Relaxed structures from a DFT study of these cases:
- the reaction In* + 3 HCl(g) + NH3(g) → In vacancy holding 3 H + InCl3(NH3)(g) at a top In atom (originally bonded to 5 O) on bare bixbyite In2O3(111)
- the reaction InCl3* + NH3(g) → InCl3(NH3)* at a top In atom (originally bonded to 5 O) on bare bixbyite In2O3(111)
- the reaction InCl3(NH3)* + 3 H* (on O) → In vacancy holding 3 H + InCl3(NH3)(g) at a top In atom (originally bonded to 5 O) on bare bixbyite In2O3(111)
- a top In atom (originally bonded to 5 O) carrying 3 Cl and 1 NH3 (the surface has 3 H on its O atoms) on bare bixbyite In2O3(111)
- the etch reaction 1/2 In2O3(s) + 3 HCl(g) + NH3(g) → InCl3(NH3)(g) + 1.5 H2O(g) of bulk In2O3 (Ia-3)
- a top In atom (originally bonded to 5 O) carrying 3 Cl (the surface has 3 H on its O atoms) on bare bixbyite In2O3(111)

They can include metastable forms and reference structures, such as a clean host or a free molecule. Learned potentials proposed many of the starting structures, and made any amorphous part.

A slab (3 Cl, 6 H, 48 In, 1 N and 72 O atoms), relaxed in r2SCAN+rVV10 with the first 40 atoms held:
130
Lattice="14.3236 0 0 -7.1618 12.4046 0 0 0 27.5" pbc="T T F"
O -0.072 6.263 6
O 1.769 9.211 6
O -1.705 9.331 6
O 3.417 6.011 6.369
O -3.668 6.436 6.37
O 0.243 12.359 6.369
O 10.505 0.03 6.508
O 8.788 2.981 6.468
O 1.933 3.287 6.508
O 5.347 3.3 6.468
O 7.343 6.12 6.468
O 9.039 9.083 6.508
In -0.003 8.268 6.784
In 6.966 1.944 6.857
In 9.152 5.06 6.857
In 5.36 5.396 6.857
In -1.804 5.543 6.966
In 3.259 8.071 6.965
In -1.463 11.191 6.966
In 10.611 2.016 7.104
In 3.6 2.203 7.105
In 1.517 5.307 7.093
In 7.267 8.181 7.105
In -3.327 8.433 7.094
In 1.802 11.065 7.093
In 0.326 2.225 7.333
In -5.4 11.005 7.333
In 5.066 11.575 7.333
O 1.904 0.682 7.372
O 12.775 1.308 7.37
O 6.798 10.41 7.373
O 5.116 0.781 7.595
O 11.085 4.04 7.595
O 5.277 7.579 7.595
O -0.346 4.232 7.854
O 3.665 9.989 7.854
O -3.326 10.585 7.854
O 1.596 7.308 8.069
O -1.633 7.364 8.07
O 0.03 10.133 8.069
O 7.207 2.214 8.948
O 8.791 5.182 8.934
O 5.42 5.015 9.003
O 10.532 1.816 9.214
O 7.472 8.205 9.234
O 3.537 2.401 9.265
O 1.97 11.631 9.336
O 1.94 4.85 9.385
O -3.923 8.309 9.354
O 0.311 1.993 9.463
O -5.593 11.152 9.476
O 5.276 11.679 9.468
In 5.371 1.26 9.746
In 10.534 3.999 9.738
In 2.054 0.848 9.802
In 12.58 1.361 9.828
In 5.577 7.115 9.77
In 6.843 10.22 9.829
In -0.008 4.144 9.971
In 7.183 4.155 9.951
In -3.579 10.332 9.978
In 3.563 10.335 9.978
In 8.733 1.148 10.136
In 1.727 6.908 10.11
In -2.055 7.455 10.123
In 0.287 10.45 10.123
In 8.966 6.991 10.167
In 3.77 4.262 10.314
O -0.306 6.277 10.453
O 1.87 8.987 10.491
O -1.603 9.563 10.503
O -1.94 3.402 10.568
O 5.173 9.026 10.582
O -3.26 12.384 10.593
O 6.841 0.07 10.696
O 10.816 5.883 10.686
O 3.78 6.441 10.753
O 8.883 3.251 10.938
O 7.089 6.074 10.995
O 5.612 3.059 11.08
O 1.677 1.02 11.857
O 12.718 0.971 11.875
O 7.12 10.569 11.872
H 5.979 2.802 11.977
O 0.277 4.067 12.098
O -3.827 10.125 12.129
O 3.478 10.674 12.098
O 9.159 0.698 12.192
O 9.198 7.546 12.316
O 3.176 4.215 12.412
O -1.964 7.546 12.406
O 0.294 10.294 12.476
In -0.386 6.062 12.601
O 1.47 7 12.613
In 2.043 9.138 12.637
In -1.785 9.642 12.689
In 7.217 0.106 12.819
In 10.709 6.093 12.818
In -3.933 12.236 12.766
In -1.572 2.984 12.858
In 3.549 6.26 12.871
In 5.321 9.606 12.858
In 11.053 0.201 12.987
In 1.722 2.814 13.014
In 8.972 2.898 13.041
In 8.602 9.513 12.994
In 7.409 6.411 13.066
In 14.277 0.027 13.152
O 7.029 2.174 13.267
O 3.761 8.247 13.442
H 5.467 4.629 13.483
O -1.975 4.997 13.455
O 8.964 5.015 13.451
O -1.929 11.805 13.457
O 10.883 2.271 13.593
O 5.488 5.59 13.592
O 6.91 8.362 13.594
O 0.008 2.016 13.948
O -5.506 11.38 13.938
O 5.373 11.463 13.944
O 3.085 1.572 14.203
H 6.224 1.992 14.781
H 2.505 1.171 14.869
Cl -1.788 9.234 15.195
H 4.636 1.947 15.28
Cl 0.836 11.835 15.309
N 5.584 1.656 15.54
In -1.658 11.826 15.561
H 5.837 2.055 16.436
Cl -2.989 11.734 17.478

A slab (3 Cl, 6 H, 48 In, 1 N and 72 O atoms), relaxed in r2SCAN+rVV10 with the first 40 atoms held:
130
Lattice="14.3236 0 0 -7.1618 12.4046 0 0 0 27.5" pbc="T T F"
O -0.072 6.263 6
O 1.769 9.211 6
O -1.705 9.331 6
O 3.417 6.011 6.369
O -3.668 6.436 6.37
O 0.243 12.359 6.369
O 10.505 0.03 6.508
O 8.788 2.981 6.468
O 1.933 3.287 6.508
O 5.347 3.3 6.468
O 7.343 6.12 6.468
O 9.039 9.083 6.508
In -0.003 8.268 6.784
In 6.966 1.944 6.857
In 9.152 5.06 6.857
In 5.36 5.396 6.857
In -1.804 5.543 6.966
In 3.259 8.071 6.965
In -1.463 11.191 6.966
In 10.611 2.016 7.104
In 3.6 2.203 7.105
In 1.517 5.307 7.093
In 7.267 8.181 7.105
In -3.327 8.433 7.094
In 1.802 11.065 7.093
In 0.326 2.225 7.333
In -5.4 11.005 7.333
In 5.066 11.575 7.333
O 1.904 0.682 7.372
O 12.775 1.308 7.37
O 6.798 10.41 7.373
O 5.116 0.781 7.595
O 11.085 4.04 7.595
O 5.277 7.579 7.595
O -0.346 4.232 7.854
O 3.665 9.989 7.854
O -3.326 10.585 7.854
O 1.596 7.308 8.069
O -1.633 7.364 8.07
O 0.03 10.133 8.069
O 7.203 2.206 8.967
O 5.433 5.014 8.999
O 8.806 5.167 8.952
O 10.512 1.823 9.227
O 7.478 8.205 9.232
O 3.537 2.395 9.263
O -3.925 8.296 9.341
O 1.929 4.859 9.377
O 1.972 11.643 9.353
O 0.311 1.995 9.464
O -5.602 11.152 9.466
O 5.275 11.683 9.463
In 2.05 0.846 9.814
In 5.377 1.239 9.752
In 12.576 1.362 9.835
In 10.522 3.99 9.761
In 5.582 7.12 9.766
In 6.841 10.222 9.826
In -0.013 4.146 9.97
In 7.185 4.155 9.973
In -3.599 10.327 9.953
In 3.573 10.345 9.978
In 1.733 6.907 10.111
In -2.057 7.449 10.109
In 0.307 10.443 10.116
In 8.724 1.149 10.193
In 8.967 6.99 10.174
In 3.766 4.266 10.291
O -0.318 6.296 10.478
O 1.892 8.985 10.474
O -1.597 9.54 10.455
O -1.942 3.405 10.564
O 5.177 9.031 10.58
O -3.258 12.371 10.57
O 6.843 0.05 10.743
O 10.845 5.896 10.699
O 3.789 6.446 10.739
O 8.858 3.245 11.006
O 7.09 6.086 10.994
O 5.586 3.065 11.067
O 1.657 0.965 11.866
O 12.724 0.962 11.877
O 7.115 10.575 11.865
H 5.835 2.903 12.003
O 0.282 4.06 12.089
O -3.859 10.094 12.07
O 3.48 10.693 12.098
O 9.106 0.733 12.269
O 9.214 7.543 12.314
O 3.153 4.225 12.366
O 0.323 10.207 12.479
In -0.362 6.062 12.617
O 1.497 6.983 12.602
O -1.935 7.604 12.565
In 2.088 9.111 12.62
In -1.793 9.68 12.589
In -1.541 2.978 12.85
In 10.719 6.092 12.828
In -3.873 12.215 12.772
In 3.582 6.236 12.858
In 5.336 9.616 12.864
In 0.04 12.371 12.891
In 11.05 0.205 13.014
In 1.743 2.785 12.991
In 8.603 9.526 12.972
In 8.993 2.891 13.139
In 7.427 6.424 13.067
In 14.304 0.025 13.154
O 6.955 2.104 13.412
O -1.958 5.004 13.449
O 8.974 5.02 13.416
O 3.793 8.236 13.426
O -1.912 11.613 13.43
O 5.526 5.619 13.531
O 10.931 2.273 13.572
O 6.936 8.382 13.599
H 4.176 2.29 13.665
O 3.433 1.704 13.864
O 0.047 2.019 13.947
O -5.462 11.378 13.933
O 5.39 11.468 13.949
H 5.464 5.049 14.32
H -1.995 12.244 15.175
Cl 0.941 12.069 15.261
In 6.632 2.065 15.449
H 4.211 0.962 15.932
N 5.132 0.526 15.951
Cl 5.054 3.814 16.04
Cl 8.708 3.04 16.075
H 5.28 0.047 16.832

A slab (3 Cl, 6 H, 48 In, 1 N and 72 O atoms), relaxed in r2SCAN+rVV10 with the first 40 atoms held:
130
Lattice="14.3236 0 0 -7.1618 12.4046 0 0 0 27.5" pbc="T T F"
O -0.072 6.263 6
O 1.769 9.211 6
O -1.705 9.331 6
O 3.417 6.011 6.369
O -3.668 6.436 6.37
O 0.243 12.359 6.369
O 10.505 0.03 6.508
O 8.788 2.981 6.468
O 1.933 3.287 6.508
O 5.347 3.3 6.468
O 7.343 6.12 6.468
O 9.039 9.083 6.508
In -0.003 8.268 6.784
In 6.966 1.944 6.857
In 9.152 5.06 6.857
In 5.36 5.396 6.857
In -1.804 5.543 6.966
In 3.259 8.071 6.965
In -1.463 11.191 6.966
In 10.611 2.016 7.104
In 3.6 2.203 7.105
In 1.517 5.307 7.093
In 7.267 8.181 7.105
In -3.327 8.433 7.094
In 1.802 11.065 7.093
In 0.326 2.225 7.333
In -5.4 11.005 7.333
In 5.066 11.575 7.333
O 1.904 0.682 7.372
O 12.775 1.308 7.37
O 6.798 10.41 7.373
O 5.116 0.781 7.595
O 11.085 4.04 7.595
O 5.277 7.579 7.595
O -0.346 4.232 7.854
O 3.665 9.989 7.854
O -3.326 10.585 7.854
O 1.596 7.308 8.069
O -1.633 7.364 8.07
O 0.03 10.133 8.069
O 7.203 2.206 8.966
O 5.433 5.014 9
O 8.806 5.167 8.951
O 10.513 1.823 9.227
O 7.478 8.205 9.232
O 3.537 2.395 9.263
O -3.924 8.295 9.341
O 1.93 4.859 9.377
O 1.972 11.643 9.352
O 0.311 1.995 9.464
O -5.601 11.151 9.466
O 5.276 11.684 9.463
In 2.05 0.845 9.813
In 5.377 1.24 9.752
In 12.576 1.362 9.836
In 10.522 3.99 9.761
In 5.583 7.12 9.766
In 6.841 10.222 9.825
In -0.013 4.146 9.97
In 7.185 4.155 9.973
In -3.599 10.327 9.952
In 3.573 10.345 9.978
In 1.733 6.907 10.111
In -2.056 7.449 10.109
In 0.308 10.443 10.116
In 8.724 1.15 10.192
In 8.967 6.99 10.174
In 3.767 4.266 10.291
O -0.318 6.296 10.479
O 1.892 8.985 10.474
O -1.597 9.54 10.456
O -1.942 3.405 10.565
O 5.177 9.031 10.58
O -3.258 12.371 10.57
O 6.843 0.05 10.742
O 10.845 5.895 10.699
O 3.789 6.446 10.739
O 8.858 3.245 11.005
O 7.091 6.086 10.995
O 5.587 3.064 11.067
O 1.656 0.964 11.865
O 12.723 0.962 11.878
O 7.116 10.575 11.865
H 5.837 2.901 12.003
O 0.284 4.059 12.089
O -3.859 10.094 12.069
O 3.48 10.693 12.098
O 9.107 0.734 12.268
O 9.215 7.543 12.314
O 3.154 4.225 12.366
O 0.323 10.207 12.479
In -0.361 6.061 12.616
O 1.498 6.983 12.602
O -1.935 7.604 12.566
In 2.088 9.112 12.619
In -1.793 9.68 12.589
In -1.54 2.978 12.85
In 10.719 6.09 12.828
In -3.873 12.215 12.77
In 3.582 6.236 12.858
In 5.337 9.617 12.863
In 0.041 12.371 12.89
In 11.05 0.206 13.015
In 1.745 2.784 12.991
In 8.604 9.526 12.971
In 8.994 2.891 13.137
In 7.427 6.425 13.067
In 14.304 0.025 13.154
O 6.953 2.104 13.408
O -1.956 5.004 13.449
O 8.974 5.019 13.415
O 3.793 8.236 13.426
O -1.911 11.613 13.43
O 5.526 5.622 13.533
O 10.931 2.273 13.573
O 6.937 8.383 13.599
H 4.177 2.287 13.662
O 3.435 1.701 13.86
O 0.048 2.019 13.947
O -5.462 11.378 13.932
O 5.391 11.468 13.949
H 5.463 5.047 14.318
H -1.997 12.253 15.151
Cl 0.954 12.072 15.256
In 6.628 2.069 15.444
N 5.154 0.508 15.954
H 4.228 0.93 15.997
Cl 5.042 3.808 16.035
Cl 8.702 3.054 16.065
H -1.81 12.402 16.806

A slab (3 Cl, 6 H, 48 In, 1 N and 72 O atoms), relaxed in r2SCAN+rVV10 with the first 40 atoms held:
130
Lattice="14.3236 0 0 -7.1618 12.4046 0 0 0 27.5" pbc="T T F"
O -0.072 6.263 6
O 1.769 9.211 6
O -1.705 9.331 6
O 3.417 6.011 6.369
O -3.668 6.436 6.37
O 0.243 12.359 6.369
O 10.505 0.03 6.508
O 8.788 2.981 6.468
O 1.933 3.287 6.508
O 5.347 3.3 6.468
O 7.343 6.12 6.468
O 9.039 9.083 6.508
In -0.003 8.268 6.784
In 6.966 1.944 6.857
In 9.152 5.06 6.857
In 5.36 5.396 6.857
In -1.804 5.543 6.966
In 3.259 8.071 6.965
In -1.463 11.191 6.966
In 10.611 2.016 7.104
In 3.6 2.203 7.105
In 1.517 5.307 7.093
In 7.267 8.181 7.105
In -3.327 8.433 7.094
In 1.802 11.065 7.093
In 0.326 2.225 7.333
In -5.4 11.005 7.333
In 5.066 11.575 7.333
O 1.904 0.682 7.372
O 12.775 1.308 7.37
O 6.798 10.41 7.373
O 5.116 0.781 7.595
O 11.085 4.04 7.595
O 5.277 7.579 7.595
O -0.346 4.232 7.854
O 3.665 9.989 7.854
O -3.326 10.585 7.854
O 1.596 7.308 8.069
O -1.633 7.364 8.07
O 0.03 10.133 8.069
O 7.197 2.209 8.979
O 5.471 5.025 8.981
O 8.815 5.159 8.961
O 10.511 1.822 9.226
O 3.527 2.375 9.236
O 7.483 8.196 9.239
O 1.912 4.873 9.31
O -3.908 8.303 9.373
O 1.978 11.647 9.352
O 0.312 1.992 9.462
O -5.587 11.151 9.471
O 5.284 11.681 9.465
In 5.363 1.247 9.747
In 2.047 0.849 9.84
In 12.584 1.363 9.824
In 10.541 3.995 9.75
In 5.573 7.125 9.786
In 6.861 10.225 9.842
In -0.005 4.141 9.97
In 7.192 4.157 9.991
In -3.584 10.334 9.971
In 3.584 10.339 9.976
In 1.737 6.905 10.125
In -2.042 7.442 10.118
In 0.319 10.441 10.101
In 8.727 1.144 10.182
In 3.766 4.298 10.159
In 8.973 6.989 10.188
O -0.332 6.273 10.478
O 1.879 9.012 10.466
O -1.564 9.541 10.495
O -1.944 3.393 10.568
O 5.199 9.047 10.587
O -3.242 12.371 10.592
O 6.843 0.044 10.737
O 10.841 5.892 10.712
O 3.788 6.459 10.74
O 5.607 3.051 11.044
O 8.875 3.224 11.008
O 7.104 6.078 11.015
O 12.74 0.949 11.863
O 1.663 0.95 11.885
O 7.162 10.55 11.89
H 5.368 3.124 11.981
O 0.292 4.038 12.077
O 3.208 4.135 12.132
O -3.831 10.107 12.104
O 3.497 10.664 12.102
O 9.1 0.687 12.29
O 9.225 7.509 12.35
O 1.489 6.984 12.479
In -0.336 6.023 12.636
O -1.915 7.59 12.596
In 2.124 9.059 12.605
In -1.765 9.666 12.624
O 0.371 10.226 12.631
In 10.739 6.082 12.842
In -3.857 12.252 12.798
In -0.008 12.373 12.847
In -1.495 2.949 12.866
In 3.504 6.077 12.947
In 5.354 9.559 12.87
In 11.101 0.165 12.972
In 1.804 2.852 13.042
In 8.634 9.501 13.003
In 9.091 2.883 13.092
In 7.421 6.381 13.092
In 0.024 0.015 13.162
O -1.957 4.969 13.443
O 3.819 8.149 13.383
O 8.994 4.974 13.483
O -1.873 11.61 13.479
O 10.963 2.211 13.623
O 5.551 5.491 13.553
O 6.96 8.346 13.623
O 7.275 1.93 13.711
O 3.385 1.685 13.885
O 0.066 1.987 13.943
O 5.424 11.429 13.936
O -5.42 11.339 14.011
H 5.509 4.931 14.342
H 6.711 2.25 14.441
Cl 2.314 4.822 14.93
H -2.618 11.743 15.506
H -4.26 11.707 15.628
In 3.565 1.923 15.871
N -3.402 12.075 16.072
Cl 5.695 3.006 16.176
H -3.333 11.713 17.016
Cl 2.094 2.243 17.639

A slab (3 Cl, 6 H, 48 In, 1 N and 72 O atoms), relaxed in r2SCAN+rVV10 with the first 40 atoms held:
130
Lattice="14.3236 0 0 -7.1618 12.4046 0 0 0 27.5" pbc="T T F"
O -0.072 6.263 6
O 1.769 9.211 6
O -1.705 9.331 6
O 3.417 6.011 6.369
O -3.668 6.436 6.37
O 0.243 12.359 6.369
O 10.505 0.03 6.508
O 8.788 2.981 6.468
O 1.933 3.287 6.508
O 5.347 3.3 6.468
O 7.343 6.12 6.468
O 9.039 9.083 6.508
In -0.003 8.268 6.784
In 6.966 1.944 6.857
In 9.152 5.06 6.857
In 5.36 5.396 6.857
In -1.804 5.543 6.966
In 3.259 8.071 6.965
In -1.463 11.191 6.966
In 10.611 2.016 7.104
In 3.6 2.203 7.105
In 1.517 5.307 7.093
In 7.267 8.181 7.105
In -3.327 8.433 7.094
In 1.802 11.065 7.093
In 0.326 2.225 7.333
In -5.4 11.005 7.333
In 5.066 11.575 7.333
O 1.904 0.682 7.372
O 12.775 1.308 7.37
O 6.798 10.41 7.373
O 5.116 0.781 7.595
O 11.085 4.04 7.595
O 5.277 7.579 7.595
O -0.346 4.232 7.854
O 3.665 9.989 7.854
O -3.326 10.585 7.854
O 1.596 7.308 8.069
O -1.633 7.364 8.07
O 0.03 10.133 8.069
O 7.245 2.177 8.947
O 8.777 5.148 8.944
O 5.434 5.062 8.973
O 10.524 1.804 9.223
O 3.481 2.38 9.246
O 7.478 8.209 9.236
O 1.966 4.84 9.398
O -3.92 8.295 9.358
O 1.967 11.627 9.367
O 0.303 1.985 9.464
O -5.587 11.146 9.475
O 5.279 11.676 9.473
In 10.522 3.985 9.735
In 2.051 0.841 9.792
In 5.373 1.324 9.787
In 12.576 1.363 9.826
In 5.583 7.117 9.766
In 6.851 10.22 9.829
In 0.006 4.137 9.963
In 7.136 4.128 9.978
In -3.571 10.325 9.96
In 3.568 10.33 9.98
In 1.751 6.892 10.104
In -2.05 7.433 10.116
In 0.285 10.446 10.122
In 8.724 1.137 10.17
In 8.963 6.969 10.158
In 3.827 4.235 10.323
O -0.29 6.269 10.451
O 1.868 8.984 10.495
O -1.595 9.55 10.5
O -1.941 3.402 10.567
O 5.184 9.035 10.598
O -3.244 12.377 10.589
O 10.815 5.868 10.684
O 6.831 0.057 10.755
O 3.792 6.452 10.756
O 5.568 3.096 11.026
O 8.88 3.232 10.959
O 7.101 6.083 10.998
O 1.643 0.962 11.858
O 12.714 0.97 11.881
O 7.148 10.567 11.88
O 0.279 4.044 12.088
O -3.828 10.111 12.104
O 3.47 10.686 12.106
O 9.112 0.723 12.286
O 9.216 7.526 12.328
O 3.158 4.25 12.426
O -1.951 7.519 12.392
H 6.443 2.582 12.482
O 0.285 10.239 12.544
In -0.365 6.042 12.594
O 1.474 7 12.633
In 2.056 9.12 12.634
In -1.797 9.599 12.669
In -3.88 12.229 12.712
In 10.721 6.072 12.813
In 7.179 0.03 12.872
In -1.544 2.973 12.854
In 3.559 6.267 12.87
In 5.337 9.604 12.857
In 11.059 0.195 13.001
In 1.748 2.796 12.977
In 9.02 2.901 13.036
In 8.625 9.499 12.984
In 14.302 0.023 13.132
In 7.418 6.41 13.064
O 6.967 2.201 13.237
H 5.48 4.641 13.355
O 3.78 8.254 13.447
O -1.959 4.984 13.457
O 8.97 4.992 13.456
O 10.911 2.262 13.616
O 5.505 5.585 13.569
O 6.934 8.368 13.606
O -1.925 11.683 13.553
H 4.231 2.212 13.656
O 3.435 1.698 13.852
O 0.06 2.005 13.947
O 5.401 11.461 13.94
O -5.448 11.377 13.955
Cl -2.161 9 15.186
Cl 0.625 12.14 15.333
H -4.578 11.802 15.437
H 3.3 0.841 15.711
In -1.81 11.423 15.693
N -3.84 12.27 16.01
H -4.054 12.204 17
Cl -1.466 11.339 18.031

A slab (3 Cl, 6 H, 48 In, 1 N and 72 O atoms), relaxed in r2SCAN+rVV10 with the first 40 atoms held:
130
Lattice="14.3236 0 0 -7.1618 12.4046 0 0 0 27.5" pbc="T T F"
O -0.072 6.263 6
O 1.769 9.211 6
O -1.705 9.331 6
O 3.417 6.011 6.369
O -3.668 6.436 6.37
O 0.243 12.359 6.369
O 10.505 0.03 6.508
O 8.788 2.981 6.468
O 1.933 3.287 6.508
O 5.347 3.3 6.468
O 7.343 6.12 6.468
O 9.039 9.083 6.508
In -0.003 8.268 6.784
In 6.966 1.944 6.857
In 9.152 5.06 6.857
In 5.36 5.396 6.857
In -1.804 5.543 6.966
In 3.259 8.071 6.965
In -1.463 11.191 6.966
In 10.611 2.016 7.104
In 3.6 2.203 7.105
In 1.517 5.307 7.093
In 7.267 8.181 7.105
In -3.327 8.433 7.094
In 1.802 11.065 7.093
In 0.326 2.225 7.333
In -5.4 11.005 7.333
In 5.066 11.575 7.333
O 1.904 0.682 7.372
O 12.775 1.308 7.37
O 6.798 10.41 7.373
O 5.116 0.781 7.595
O 11.085 4.04 7.595
O 5.277 7.579 7.595
O -0.346 4.232 7.854
O 3.665 9.989 7.854
O -3.326 10.585 7.854
O 1.596 7.308 8.069
O -1.633 7.364 8.07
O 0.03 10.133 8.069
O 7.235 2.189 8.949
O 8.774 5.146 8.945
O 5.432 5.055 8.977
O 10.526 1.808 9.221
O 3.486 2.382 9.249
O 7.477 8.207 9.235
O 1.962 4.839 9.397
O -3.921 8.3 9.36
O 1.971 11.626 9.362
O 0.302 1.989 9.463
O -5.584 11.144 9.477
O 5.28 11.677 9.473
In 10.521 3.989 9.731
In 2.049 0.84 9.796
In 5.368 1.327 9.796
In 12.579 1.361 9.831
In 5.582 7.117 9.764
In 6.853 10.219 9.833
In 0.001 4.141 9.961
In 7.13 4.128 9.99
In -3.566 10.329 9.969
In 3.573 10.329 9.979
In 8.726 1.141 10.149
In 1.75 6.89 10.103
In -2.053 7.438 10.116
In 0.293 10.437 10.116
In 8.962 6.971 10.157
In 3.824 4.236 10.322
O -0.294 6.274 10.451
O 1.883 8.978 10.488
O -1.59 9.55 10.5
O -1.946 3.402 10.569
O 5.183 9.031 10.596
O -3.248 12.379 10.599
O 6.841 0.066 10.739
O 10.811 5.87 10.682
O 3.792 6.45 10.754
O 8.877 3.232 10.962
O 7.1 6.084 10.998
O 5.569 3.09 11.068
O 1.624 0.968 11.85
O 12.717 0.969 11.885
O 7.141 10.557 11.881
O 0.268 4.056 12.086
O -3.803 10.106 12.123
O 3.474 10.685 12.107
O 9.135 0.735 12.265
O 9.211 7.532 12.33
O 3.146 4.253 12.417
O -1.96 7.521 12.391
O 0.308 10.249 12.488
H 6.474 2.553 12.59
In -0.374 6.051 12.597
O 1.472 7.004 12.631
In 2.067 9.117 12.63
In -1.777 9.601 12.676
In -3.896 12.228 12.732
In 7.232 0.002 12.833
In 10.718 6.082 12.811
In -1.548 2.975 12.854
In 3.555 6.267 12.867
In 5.344 9.602 12.859
In 11.072 0.187 13.004
In 1.72 2.798 12.968
In 9.059 2.908 13.029
In 8.629 9.512 13.001
In 7.418 6.418 13.062
In 14.311 0.019 13.153
H 5.476 4.643 13.242
O 7.017 2.167 13.327
H 4.17 2.312 13.263
O 3.786 8.248 13.449
O -1.969 4.985 13.455
O 8.969 4.992 13.458
O 5.506 5.562 13.547
O -1.89 11.719 13.526
O 10.922 2.25 13.64
O 6.936 8.366 13.617
O 3.509 1.768 13.722
O 0.048 2.016 13.95
O -5.443 11.389 13.934
O 5.403 11.455 13.947
H 6.104 1.913 15.213
Cl -1.692 9.08 15.178
H 4.485 1.712 15.32
Cl 0.871 11.914 15.302
In -1.611 11.611 15.628
N 5.376 1.449 15.76
H 5.402 1.76 16.724
Cl -2.509 11.373 17.773

A molecule (3 Cl, 3 H, 1 In and 1 N atoms), relaxed in r2SCAN+rVV10:
8
pbc="F F F"
In 0.167 1.014 -0.514
Cl -1.896 1.179 -1.592
Cl 0.51 2.315 1.393
Cl 2.029 0.441 -1.798
N -0.163 -1.001 0.509
H 0.49 -1.692 0.155
H -1.106 -1.334 0.336
H -0.032 -0.921 1.512
